Relaxed structures from a DFT study of B on Sn's site in free-standing monolayer 1T-SnS2

They can include metastable forms and reference structures, such as a clean host or a free molecule. Learned potentials proposed many of the starting structures, and made any amorphous part.

A slab (BS72Sn35, charge +1), relaxed in r2SCAN+rVV10:
108
Lattice="21.931 0 0 -10.9655 18.9928 0 0 0 19" pbc="T T F"
S 3.725 4.231 7.641
S 7.358 4.236 7.745
S 5.479 1.043 7.762
S 9.165 1.051 7.791
S 11.006 4.234 7.816
S 18.232 4.172 7.847
S 1.807 7.351 7.805
S 5.498 7.413 7.771
S 9.169 7.434 7.812
S 3.644 10.547 7.84
S -3.661 16.857 7.829
S 0.009 16.858 7.839
S 1.657 0.9 7.896
S 12.849 1.045 7.873
S -0.033 4.105 7.876
S 14.649 4.201 7.886
S -1.839 7.328 7.87
S 12.81 7.42 7.853
S 16.449 7.385 7.871
S -3.667 10.532 7.883
S -0.02 10.517 7.854
S 7.331 10.617 7.873
S 10.969 10.635 7.908
S 14.606 10.601 7.9
S -5.509 13.719 7.904
S -1.844 13.689 7.86
S 1.82 13.698 7.871
S 5.479 13.748 7.937
S -7.342 16.863 7.923
S 3.681 16.86 7.937
S 12.743 13.83 7.988
S 16.594 0.995 8.069
S 9.163 13.899 8.072
S 7.325 16.916 8.13
S 20.42 0.893 8.349
S 10.961 17.244 8.255
B 0.167 0.075 8.888
Sn 1.999 3.179 9.036
Sn 5.557 3.172 9.189
Sn 9.17 3.174 9.247
Sn 3.683 6.343 9.215
Sn 7.339 6.355 9.23
Sn 3.735 0 9.282
Sn 12.792 3.165 9.326
Sn 19.962 3.19 9.275
Sn 0.015 6.311 9.308
Sn 14.609 6.339 9.327
Sn 18.253 6.335 9.338
Sn 10.975 6.352 9.288
Sn -1.83 9.482 9.338
Sn 1.826 9.484 9.299
Sn 5.486 9.506 9.288
Sn 9.145 9.53 9.327
Sn 12.784 9.53 9.345
Sn -0.007 12.646 9.327
Sn 3.644 12.648 9.347
Sn -3.659 12.657 9.35
Sn -1.822 15.816 9.306
Sn 1.815 15.811 9.345
Sn -3.612 18.981 9.254
Sn 0.009 18.978 9.291
Sn 16.403 3.129 9.415
Sn 16.433 9.512 9.351
Sn -7.328 12.704 9.396
Sn 7.294 12.684 9.407
Sn 10.943 12.718 9.447
Sn -5.465 15.832 9.353
Sn 3.637 18.961 9.406
Sn 5.452 15.808 9.489
Sn -9.163 15.899 9.491
Sn 9.064 15.917 9.735
Sn 7.297 18.887 9.764
S 3.654 2.186 10.648
S 7.317 2.122 10.694
S 1.845 5.138 10.661
S 5.487 5.262 10.658
S 9.13 5.279 10.718
S 3.643 8.377 10.734
S 7.301 8.422 10.742
S 0.469 0.292 10.76
S 10.945 2.113 10.751
S -1.773 5.185 10.788
S 12.784 5.286 10.779
S 16.459 5.278 10.809
S -3.641 8.413 10.81
S 0.013 8.389 10.779
S 10.962 8.442 10.784
S 14.62 8.444 10.803
S 5.438 11.539 10.809
S -5.48 11.613 10.83
S -1.827 11.582 10.802
S 1.806 11.562 10.788
S -3.641 14.778 10.802
S -0.025 14.755 10.792
S -1.83 17.947 10.75
S 1.752 17.928 10.812
S -5.41 17.98 10.77
S 14.577 2.119 10.858
S 18.318 2.18 10.931
S 9.126 11.591 10.859
S 12.798 11.626 10.856
S 3.582 14.725 10.858
S -7.279 14.832 10.881
S 7.201 14.65 10.983
S 11.002 14.817 10.991
S 5.288 17.913 10.997
S -8.879 18.085 11.052
S 8.705 17.71 11.359

A slab (BS72Sn35, charge +1), relaxed in r2SCAN+rVV10:
108
Lattice="21.931 0 0 -10.9655 18.9928 0 0 0 19" pbc="T T F"
S 1.986 1.077 7.838
S 3.806 4.336 7.821
S 5.608 1.067 7.905
S 9.201 1.063 7.992
S 12.82 1.055 8.044
S 11.008 4.246 8.026
S 18.227 4.173 8.029
S 7.398 4.263 7.958
S 1.814 7.356 8.017
S 5.52 7.434 7.998
S 9.176 7.433 8.032
S -3.648 16.855 8.007
S 0 16.861 8.031
S 16.47 1.042 8.103
S -0.062 4.086 8.071
S 14.629 4.222 8.065
S -1.836 7.324 8.086
S 12.809 7.422 8.062
S 16.451 7.391 8.076
S -3.663 10.533 8.098
S -0.022 10.51 8.071
S 3.642 10.532 8.052
S 7.323 10.583 8.063
S 10.974 10.614 8.099
S 14.606 10.605 8.101
S -5.513 13.722 8.101
S -1.846 13.683 8.064
S 1.807 13.685 8.057
S 5.468 13.703 8.078
S 9.14 13.768 8.132
S -7.375 16.832 8.068
S 3.641 16.866 8.067
S 7.283 16.876 8.133
S 12.729 13.842 8.17
S 20.386 0.87 8.561
S 10.878 17.271 8.553
Sn 2.069 3.133 9.107
Sn 3.715 0.069 9.297
Sn 7.356 0.006 9.433
Sn 5.585 3.184 9.371
Sn 3.7 6.331 9.432
Sn 9.178 3.178 9.466
Sn 12.784 3.171 9.516
Sn 19.943 3.19 9.479
Sn 0.032 6.273 9.504
Sn 14.61 6.349 9.528
Sn 18.256 6.34 9.544
Sn 7.347 6.358 9.464
Sn 10.98 6.354 9.511
Sn 1.821 9.464 9.516
Sn 5.487 9.492 9.509
Sn 9.148 9.52 9.532
Sn 12.793 9.529 9.549
Sn -0.018 12.638 9.533
Sn 3.627 12.633 9.527
Sn -1.837 15.819 9.499
Sn 1.796 15.802 9.516
Sn -5.479 15.864 9.519
Sn 0.001 18.984 9.489
Sn 3.608 18.968 9.537
Sn 16.385 3.154 9.564
Sn -5.495 9.52 9.557
Sn -1.827 9.473 9.557
Sn 7.281 12.646 9.557
Sn -7.329 12.717 9.587
Sn -3.665 12.664 9.558
Sn 10.958 12.694 9.612
Sn 5.429 15.795 9.551
Sn 7.193 18.946 9.643
Sn 9.053 15.776 9.661
Sn -9.167 15.915 9.69
B 10.296 18.621 9.814
S 3.723 2.194 10.793
S 1.856 5.084 10.815
S 0.607 0.505 10.938
S 7.342 2.132 10.898
S 5.517 5.268 10.881
S 9.153 5.287 10.945
S -1.828 17.947 10.943
S -5.452 18.006 10.888
S 10.969 2.112 10.961
S 14.591 2.097 11.011
S -1.791 5.169 10.997
S 12.801 5.284 10.986
S 16.455 5.273 10.998
S -3.648 8.413 11.023
S 0.011 8.365 10.989
S 3.647 8.38 10.955
S 7.317 8.44 10.969
S 14.624 8.45 11.009
S 10.972 8.457 10.997
S -5.49 11.625 11.034
S -1.831 11.583 11.015
S 1.808 11.565 10.992
S 5.45 11.572 11
S 9.118 11.616 11.031
S 12.798 11.634 11.047
S 3.607 14.742 11
S -3.66 14.792 10.991
S -0.024 14.758 10.984
S 1.789 17.923 10.985
S 18.241 2.119 11.054
S 7.224 14.725 11.067
S 10.931 14.8 11.121
S -7.303 14.854 11.068
S 5.381 17.906 11.058
S 9.006 17.896 11.082
S -8.841 18.151 11.179

A slab (BS72Sn35, charge +1), relaxed in r2SCAN+rVV10:
108
Lattice="21.931 0 0 -10.9655 18.9928 0 0 0 19" pbc="T T F"
S 2.151 1.085 7.675
S 3.829 4.349 7.872
S -0.105 4.176 8.005
S 5.599 1.021 8.1
S 7.384 4.222 8.147
S 18.099 4.302 8.06
S -1.862 7.407 8.134
S 1.83 7.428 8.066
S 5.53 7.436 8.136
S 9.163 7.392 8.22
S 12.787 7.384 8.246
S 16.399 7.43 8.201
S -3.67 10.574 8.232
S -0.005 10.585 8.204
S 3.669 10.585 8.215
S 7.327 10.575 8.248
S -7.381 16.781 8.216
S 9.199 1.037 8.263
S 12.848 1.037 8.327
S 16.548 1.015 8.349
S 10.989 4.206 8.259
S 14.596 4.198 8.262
S 10.963 10.556 8.268
S 14.597 10.579 8.252
S -5.497 13.719 8.269
S -1.825 13.731 8.273
S 1.843 13.744 8.293
S 5.498 13.742 8.317
S 9.147 13.739 8.322
S 12.75 13.749 8.305
S -3.648 16.863 8.252
S 0.026 16.884 8.315
S 20.354 1.07 8.427
S 3.696 16.889 8.363
S 7.347 16.886 8.401
S 10.913 17.169 8.65
Sn 2.002 3.122 9
Sn 3.574 0.028 9.401
Sn 19.877 3.365 9.413
Sn 5.513 3.146 9.506
Sn 0.028 6.348 9.507
Sn 3.668 6.329 9.501
Sn 7.313 6.32 9.631
Sn -3.699 6.411 9.618
Sn 1.831 9.502 9.626
Sn 7.299 0.002 9.683
Sn 9.141 3.154 9.699
Sn 16.401 3.157 9.72
Sn 10.96 6.321 9.714
Sn 14.603 6.336 9.704
Sn -5.5 9.528 9.699
Sn -1.823 9.516 9.655
Sn 5.482 9.484 9.669
Sn 9.134 9.478 9.716
Sn 12.788 9.489 9.725
Sn -3.659 12.678 9.728
Sn 0.001 12.671 9.729
Sn 3.655 12.657 9.745
Sn 14.612 12.67 9.741
Sn -5.495 15.846 9.716
Sn 12.78 3.159 9.759
Sn 7.302 12.631 9.764
Sn 10.966 12.63 9.773
Sn -1.832 15.832 9.752
Sn 1.83 15.827 9.8
Sn 5.491 15.812 9.836
Sn 12.797 15.804 9.824
Sn 0.009 18.99 9.775
Sn 3.686 18.985 9.817
Sn 9.122 15.745 9.867
Sn 7.388 18.956 9.891
S -0.223 1.143 9.992
B 10.942 18.238 10.275
S 3.496 2.146 10.826
S 1.793 5.069 10.783
S 5.428 5.228 11.002
S -1.788 5.258 11.001
S 7.243 2.134 11.111
S 18.411 2.218 11.13
S 9.109 5.27 11.149
S 16.491 5.289 11.13
S -3.637 8.437 11.132
S 0.012 8.383 11.061
S 3.619 8.359 11.063
S 7.285 8.4 11.14
S -5.63 18.006 11.063
S 10.952 2.119 11.221
S 14.65 2.123 11.244
S 12.802 5.281 11.195
S 10.961 8.424 11.184
S 14.635 8.433 11.174
S -5.48 11.603 11.193
S -1.826 11.585 11.172
S 1.82 11.564 11.167
S 5.462 11.55 11.194
S 9.128 11.565 11.216
S 12.808 11.579 11.212
S -7.292 14.77 11.23
S -3.674 14.786 11.2
S -0.012 14.76 11.228
S -1.869 17.949 11.205
S -9.297 17.996 11.154
S 7.289 14.705 11.296
S 10.986 14.699 11.281
S 3.651 14.75 11.262
S 9.333 17.841 11.325
S 1.84 17.94 11.267
S 5.546 17.947 11.321

A slab (BS72Sn35, charge +1, net moment 2 μB), relaxed in r2SCAN+rVV10:
108
Lattice="21.931 0 0 -10.9655 18.9928 0 0 0 19" pbc="T T F"
S -0.041 4.23 7.838
S 18.21 4.21 7.785
S 5.463 1.056 7.902
S 9.146 1.051 7.896
S 12.834 1.051 7.918
S 3.612 4.17 7.925
S 7.298 4.218 7.889
S 10.971 4.222 7.884
S 14.62 4.209 7.882
S -1.83 7.384 7.877
S 1.835 7.387 7.872
S 5.475 7.38 7.884
S 9.138 7.399 7.882
S 12.791 7.4 7.878
S 16.443 7.397 7.869
S -3.662 10.563 7.9
S 0.002 10.562 7.887
S 3.657 10.57 7.89
S 7.32 10.586 7.903
S 10.963 10.588 7.908
S 14.611 10.583 7.905
S -5.495 13.732 7.935
S -1.831 13.726 7.911
S 1.837 13.732 7.918
S 5.495 13.754 7.946
S -3.662 16.884 7.922
S 0.012 16.884 7.917
S 1.659 0.823 8.009
S 16.565 1.019 7.989
S 9.162 13.818 7.992
S 12.766 13.778 7.951
S -7.328 16.885 7.985
S 3.689 16.885 7.958
S 7.344 16.915 8.048
S 10.967 17.136 8.136
S 20.45 0.881 8.228
B -10.825 18.949 8.797
Sn 20.012 3.26 9.149
Sn 9.145 3.172 9.35
Sn 0.017 6.35 9.338
Sn 7.312 6.338 9.346
Sn 10.964 6.339 9.344
Sn 14.614 6.339 9.334
Sn -3.663 6.363 9.323
Sn 1.831 9.506 9.348
Sn 3.699 0.014 9.393
Sn 7.328 0.001 9.372
Sn 10.975 0.001 9.374
Sn 1.84 3.172 9.42
Sn 5.496 3.169 9.377
Sn 12.791 3.17 9.361
Sn 16.426 3.158 9.355
Sn 3.653 6.342 9.361
Sn -5.487 9.511 9.359
Sn -1.824 9.511 9.352
Sn 5.482 9.506 9.351
Sn 9.137 9.504 9.36
Sn 12.789 9.507 9.358
Sn -7.312 12.674 9.398
Sn -3.65 12.667 9.383
Sn 0.003 12.668 9.37
Sn 3.656 12.665 9.384
Sn 7.306 12.673 9.402
Sn 10.956 12.671 9.409
Sn -9.138 15.829 9.449
Sn -5.464 15.825 9.417
Sn -1.819 15.831 9.383
Sn 1.829 15.83 9.4
Sn 3.665 18.986 9.414
Sn 5.476 15.824 9.465
Sn 9.122 15.863 9.56
Sn 7.348 18.946 9.581
S 0.281 0.047 10.722
S 7.325 2.114 10.826
S 10.976 2.12 10.827
S 14.644 2.127 10.849
S 18.409 2.178 10.811
S -1.804 5.201 10.765
S 5.477 5.28 10.821
S 9.141 5.283 10.812
S 12.804 5.285 10.812
S 16.478 5.275 10.787
S -3.649 8.425 10.817
S -0.009 8.439 10.81
S 3.654 8.448 10.815
S 7.309 8.442 10.815
S 10.969 8.444 10.819
S 14.627 8.438 10.813
S -5.48 11.605 10.847
S -1.826 11.603 10.835
S 1.821 11.599 10.833
S 5.475 11.594 10.844
S 12.796 11.612 10.849
S -1.824 17.945 10.844
S 3.712 2.072 10.881
S 1.815 5.353 10.853
S 9.137 11.605 10.855
S 7.276 14.73 10.935
S -7.304 14.786 10.897
S -3.642 14.769 10.862
S -0.004 14.77 10.851
S 3.635 14.761 10.883
S 10.988 14.784 10.923
S -5.468 17.942 10.868
S 1.817 17.947 10.862
S 5.434 17.946 10.948
S -9.026 17.921 11.121
S 8.888 17.773 11.215

A slab (BS72Sn35, charge +2, net moment 1 μB), relaxed in HSE06:
108
Lattice="21.9573 0 0 -10.9787 19.0156 0 0 0 19" pbc="T T F"
S 1.99 1.137 7.828
S 18.129 4.325 7.939
S 3.862 4.374 7.86
S -0.039 4.164 8.003
S 5.505 1.048 8.109
S 20.257 1.062 8.104
S 7.384 4.228 8.124
S -1.846 7.425 8.08
S 1.836 7.433 8.054
S 16.425 7.439 8.127
S 5.541 7.45 8.107
S 9.166 1.046 8.214
S 12.842 1.041 8.241
S 16.555 1.022 8.221
S 10.995 4.212 8.195
S 14.608 4.209 8.161
S 9.171 7.392 8.172
S 12.801 7.387 8.179
S 10.978 10.546 8.203
S -3.675 10.592 8.174
S -0.005 10.602 8.159
S 3.67 10.592 8.172
S 7.332 10.568 8.191
S 14.62 10.575 8.188
S -5.511 13.744 8.213
S 5.497 13.74 8.238
S 9.145 13.697 8.219
S 12.782 13.717 8.211
S -1.838 13.759 8.218
S 1.835 13.761 8.23
S -7.383 16.855 8.179
S -3.678 16.905 8.216
S 0.007 16.91 8.25
S 3.688 16.908 8.269
S 7.342 16.873 8.263
S 10.931 17.011 8.429
Sn 2.084 3.298 9.083
Sn 19.9 3.372 9.258
S -0.15 0.987 9.436
Sn 3.592 0.001 9.487
Sn 5.552 3.17 9.507
Sn -3.7 6.43 9.527
Sn 0.013 6.399 9.484
Sn 3.7 6.404 9.482
Sn 7.303 -0.001 9.639
Sn 9.166 3.163 9.639
Sn 16.422 3.167 9.574
Sn 7.338 6.339 9.59
Sn 10.982 6.326 9.643
Sn 14.625 6.34 9.609
Sn -5.505 9.536 9.622
Sn -1.832 9.547 9.591
Sn 1.83 9.54 9.582
Sn 5.498 9.515 9.619
Sn 12.808 9.488 9.649
Sn 12.801 3.162 9.659
Sn 9.15 9.483 9.65
Sn 7.306 12.632 9.677
Sn 10.977 12.619 9.68
Sn -3.667 12.696 9.657
Sn -0.006 12.699 9.66
Sn 3.653 12.679 9.669
Sn 14.633 12.662 9.661
Sn 9.115 15.712 9.712
Sn 1.824 15.848 9.711
Sn 5.483 15.818 9.718
Sn 12.81 15.761 9.69
Sn -5.506 15.852 9.659
Sn -1.839 15.855 9.688
Sn 7.36 18.946 9.71
Sn 0 19.012 9.692
Sn 3.673 19.003 9.702
B 10.931 18.173 9.956
S 3.496 2.169 10.835
S 1.815 5.165 10.792
S 18.509 2.17 10.941
S -1.805 5.245 10.887
S 5.439 5.255 10.961
S 16.528 5.264 11.003
S -3.643 8.445 11.041
S 0.004 8.422 11.006
S 3.633 8.412 11.019
S -9.396 18.01 10.966
S -5.619 18.011 11.046
S 7.264 2.125 11.059
S 10.981 2.116 11.124
S 14.702 2.118 11.106
S 9.133 5.271 11.079
S 12.834 5.273 11.092
S 7.3 8.417 11.074
S 10.982 8.426 11.1
S 14.66 8.428 11.079
S -5.489 11.616 11.104
S -1.834 11.613 11.091
S 1.819 11.601 11.092
S 5.472 11.586 11.114
S 9.139 11.579 11.122
S 12.82 11.588 11.116
S 10.979 14.716 11.147
S -7.326 14.788 11.131
S -3.685 14.806 11.122
S -0.013 14.79 11.141
S 9.363 17.904 11.059
S -1.869 17.973 11.127
S 7.303 14.74 11.168
S 3.657 14.781 11.156
S 1.846 17.966 11.157
S 5.563 17.968 11.172

A slab (BS72Sn35, charge +1), relaxed in HSE06:
108
Lattice="21.9573 0 0 -10.9787 19.0156 0 0 0 19" pbc="T T F"
S 3.744 4.243 7.631
S 7.369 4.244 7.742
S 5.483 1.047 7.767
S 9.175 1.054 7.782
S 11.018 4.24 7.807
S 18.253 4.173 7.839
S 1.814 7.359 7.799
S 5.51 7.426 7.766
S 9.18 7.446 7.805
S 12.825 7.429 7.842
S -0.018 10.525 7.843
S 3.65 10.561 7.832
S -1.846 13.704 7.844
S -3.667 16.879 7.819
S 0.009 16.878 7.824
S 1.66 0.904 7.924
S 12.864 1.046 7.864
S -0.026 4.107 7.877
S 14.667 4.203 7.88
S -1.837 7.329 7.865
S 16.47 7.391 7.86
S -3.67 10.541 7.871
S 7.341 10.636 7.869
S 14.624 10.614 7.889
S 10.981 10.655 7.901
S -5.517 13.738 7.893
S 1.824 13.713 7.859
S 5.489 13.769 7.935
S -7.35 16.894 7.93
S 3.689 16.881 7.934
S 12.758 13.854 7.987
S 16.614 0.99 8.081
S 9.171 13.93 8.086
S 7.337 16.947 8.154
S 10.98 17.279 8.283
S 20.463 0.894 8.397
B 0.186 0.081 8.923
Sn 2.018 3.194 9.006
Sn 5.572 3.18 9.175
Sn 9.183 3.18 9.225
Sn 3.694 6.359 9.195
Sn 7.352 6.367 9.21
Sn -3.613 19.004 9.231
Sn 3.745 0.004 9.284
Sn 12.805 3.169 9.303
Sn 19.979 3.192 9.256
Sn 0.021 6.312 9.288
Sn 14.627 6.347 9.299
Sn 18.275 6.34 9.313
Sn 10.99 6.362 9.263
Sn -1.831 9.491 9.312
Sn 1.83 9.496 9.276
Sn 5.496 9.523 9.267
Sn 9.159 9.546 9.304
Sn 12.8 9.545 9.318
Sn 16.453 9.523 9.322
Sn -3.663 12.671 9.319
Sn -0.007 12.661 9.296
Sn 3.649 12.664 9.322
Sn -1.823 15.834 9.274
Sn 1.816 15.83 9.317
Sn -5.47 15.851 9.332
Sn 0.008 19 9.262
Sn 16.417 3.129 9.4
Sn -7.336 12.721 9.37
Sn 7.304 12.704 9.391
Sn 10.957 12.74 9.431
Sn 3.637 18.984 9.386
Sn 5.457 15.827 9.48
Sn -9.17 15.922 9.483
Sn 9.071 15.944 9.751
Sn 7.29 18.903 9.79
S 3.662 2.198 10.618
S 1.859 5.15 10.623
S 5.497 5.274 10.623
S 7.331 2.126 10.659
S 10.958 2.115 10.711
S 9.145 5.289 10.68
S 12.8 5.296 10.738
S 0.014 8.396 10.739
S 3.651 8.394 10.697
S 7.313 8.437 10.704
S 10.979 8.456 10.742
S 1.807 11.577 10.746
S -0.026 14.771 10.745
S -5.403 18 10.739
S -1.828 17.966 10.707
S 0.506 0.274 10.784
S 14.585 2.121 10.823
S -1.773 5.181 10.75
S 16.479 5.286 10.768
S -3.644 8.421 10.767
S 14.639 8.455 10.758
S -5.482 11.625 10.785
S -1.827 11.596 10.756
S 5.444 11.556 10.773
S 9.138 11.608 10.824
S 12.817 11.641 10.815
S 3.579 14.74 10.82
S -7.282 14.843 10.844
S -3.64 14.794 10.757
S 1.75 17.948 10.771
S 18.326 2.189 10.903
S 7.197 14.664 10.963
S 11.02 14.835 10.967
S 5.272 17.928 10.979
S -8.857 18.088 11.04
S 8.7 17.729 11.369

A slab (BS72Sn35, net moment 1 μB), relaxed in HSE06:
108
Lattice="21.9573 0 0 -10.9787 19.0156 0 0 0 19" pbc="T T F"
S 16.459 1.129 7.727
S 12.807 7.374 7.745
S 14.652 10.546 7.722
S -3.636 10.56 7.741
S 10.971 10.561 7.743
S 12.813 13.736 7.745
S 9.102 1.05 7.823
S 12.802 1.057 7.78
S 7.251 4.192 7.843
S 10.954 4.209 7.775
S 14.659 4.22 7.785
S -1.792 7.371 7.836
S 5.45 7.354 7.814
S 9.121 7.373 7.768
S 16.501 7.351 7.773
S 0.013 10.566 7.775
S 3.656 10.566 7.768
S 7.318 10.574 7.767
S -5.471 13.745 7.753
S 5.504 13.742 7.765
S -1.816 13.754 7.763
S 1.844 13.751 7.766
S 9.174 13.786 7.8
S -3.668 16.924 7.826
S 0.002 16.92 7.794
S 3.679 16.926 7.794
S 7.289 16.956 7.765
S 5.383 1.046 7.926
S 1.802 7.368 7.853
S -7.301 16.932 7.88
S 11.128 17.139 7.867
S 3.524 4.114 8.01
S 18.426 4.127 7.958
S -0.017 4.175 8.05
S 1.555 0.905 8.216
S 20.465 0.808 8.302
B 11.067 18.805 8.837
Sn 18.187 0.051 9.09
Sn 14.622 0.004 9.231
Sn 12.799 3.175 9.217
Sn 10.965 6.332 9.206
Sn 14.638 6.339 9.216
Sn -5.475 9.505 9.183
Sn -1.823 9.514 9.227
Sn 1.835 9.513 9.243
Sn 5.483 9.51 9.222
Sn 9.142 9.498 9.203
Sn 12.812 9.492 9.177
Sn -7.294 12.652 9.181
Sn -3.648 12.672 9.194
Sn 0.009 12.683 9.211
Sn 3.67 12.682 9.215
Sn 7.327 12.688 9.233
Sn 10.993 12.654 9.216
Sn -1.826 15.848 9.243
Sn 1.837 15.85 9.232
Sn 5.518 15.834 9.233
Sn 12.838 15.779 9.243
Sn 10.962 0.004 9.251
Sn 9.119 3.165 9.255
Sn 16.483 3.211 9.281
Sn 3.632 6.337 9.319
Sn 7.297 6.326 9.253
Sn -3.641 6.354 9.278
Sn -5.478 15.826 9.269
Sn 9.221 15.849 9.291
Sn -3.693 19.009 9.309
Sn 5.434 3.162 9.371
Sn -0.001 6.353 9.385
Sn -7.367 18.994 9.426
Sn -1.742 3.2 9.656
Sn 1.717 3.163 9.66
S 10.982 8.444 10.641
S 14.64 8.45 10.637
S -5.482 11.606 10.635
S 12.833 11.582 10.631
S 10.982 2.116 10.685
S 14.64 2.104 10.672
S 9.152 5.282 10.685
S 12.801 5.281 10.66
S 16.443 5.299 10.715
S -3.686 8.506 10.676
S -0.004 8.524 10.73
S 3.68 8.508 10.705
S 7.323 8.457 10.67
S -1.827 11.639 10.658
S 1.839 11.649 10.669
S 5.497 11.628 10.665
S 9.158 11.605 10.659
S -7.278 14.706 10.685
S 11.065 14.692 10.721
S -3.639 14.766 10.684
S 0.011 14.793 10.676
S 3.67 14.806 10.671
S 7.27 14.76 10.719
S -1.821 17.951 10.716
S 1.849 17.968 10.692
S 5.574 17.983 10.668
S 11.053 18.474 10.714
S 18.253 2.005 10.755
S 7.32 2.103 10.753
S 5.499 5.301 10.763
S -5.481 17.908 10.789
S 3.663 2.067 10.906
S -1.917 5.449 10.861
S 1.875 5.434 10.873
S -9.058 17.675 10.991
S -0.031 2.632 11.278

A slab (BS72Sn35, net moment 1 μB), relaxed in HSE06:
108
Lattice="21.9573 0 0 -10.9787 19.0156 0 0 0 19" pbc="T T F"
S 3.742 4.256 7.605
S 5.462 1.048 7.727
S 7.369 4.243 7.722
S 9.172 1.057 7.764
S 11.037 4.234 7.815
S 1.802 7.379 7.804
S 5.504 7.426 7.755
S 9.188 7.434 7.802
S -0.028 10.546 7.825
S 3.651 10.569 7.816
S -1.852 13.718 7.82
S 1.824 13.728 7.839
S -3.674 16.885 7.786
S 0.008 16.89 7.808
S 1.59 0.891 7.906
S 12.874 1.048 7.877
S -0.032 4.186 7.878
S -1.858 7.351 7.902
S 12.849 7.408 7.872
S 16.501 7.354 7.935
S -3.676 10.55 7.867
S 7.343 10.625 7.861
S 10.989 10.633 7.902
S 14.632 10.592 7.894
S -5.524 13.738 7.869
S 5.488 13.768 7.927
S -7.366 16.881 7.89
S 3.69 16.89 7.933
S 14.722 4.193 7.957
S 12.758 13.823 7.973
S 16.621 1.005 8.13
S 18.388 4.112 8.117
S 9.171 13.902 8.077
S 7.334 16.929 8.16
S 10.965 17.213 8.267
S 20.406 0.83 8.378
B 0.112 0.024 8.902
Sn 1.962 3.233 8.949
Sn 5.54 3.183 9.137
Sn 3.691 0.011 9.223
Sn 9.177 3.177 9.209
Sn 3.671 6.367 9.189
Sn 7.344 6.359 9.194
Sn -1.829 15.844 9.248
Sn -3.635 19.009 9.198
Sn 12.827 3.164 9.325
Sn -0.002 6.318 9.32
Sn 10.998 6.35 9.271
Sn -5.493 9.513 9.341
Sn -1.833 9.496 9.312
Sn 1.824 9.506 9.257
Sn 5.489 9.519 9.255
Sn 9.159 9.532 9.3
Sn 12.808 9.527 9.329
Sn -3.668 12.676 9.298
Sn -0.009 12.67 9.27
Sn 3.649 12.67 9.304
Sn 1.82 15.839 9.304
Sn -5.484 15.859 9.296
Sn 0.01 19.006 9.254
Sn -3.644 6.322 9.441
Sn 14.654 6.329 9.366
Sn -7.336 12.71 9.356
Sn 7.301 12.693 9.381
Sn 10.955 12.721 9.427
Sn 3.661 18.989 9.408
Sn 16.479 3.12 9.525
Sn 5.463 15.832 9.481
Sn -9.18 15.901 9.463
Sn 20.135 3.126 9.67
Sn 9.07 15.927 9.744
Sn 7.338 18.918 9.799
S 7.301 2.126 10.625
S 3.608 2.2 10.555
S 1.877 5.169 10.627
S 5.49 5.269 10.6
S 10.938 2.112 10.705
S 9.133 5.28 10.669
S 0.036 8.45 10.737
S 3.659 8.408 10.687
S 7.31 8.427 10.692
S 10.972 8.446 10.747
S -1.828 11.623 10.739
S 1.81 11.597 10.724
S -3.652 14.809 10.726
S -0.032 14.781 10.72
S -5.435 18.011 10.69
S -1.847 17.972 10.68
S 0.462 0.212 10.764
S 12.783 5.289 10.768
S -3.658 8.492 10.805
S 14.632 8.467 10.789
S -5.489 11.648 10.776
S 5.441 11.551 10.76
S 9.135 11.588 10.819
S 12.817 11.632 10.812
S 3.576 14.736 10.808
S -7.284 14.841 10.818
S 1.742 17.944 10.766
S 14.558 2.106 10.865
S 16.459 5.304 10.883
S -1.773 5.435 10.933
S 7.2 14.636 10.958
S 11.02 14.804 10.961
S 5.284 17.903 10.982
S -8.87 18.064 11.001
S 18.203 2.087 11.103
S 8.682 17.672 11.395
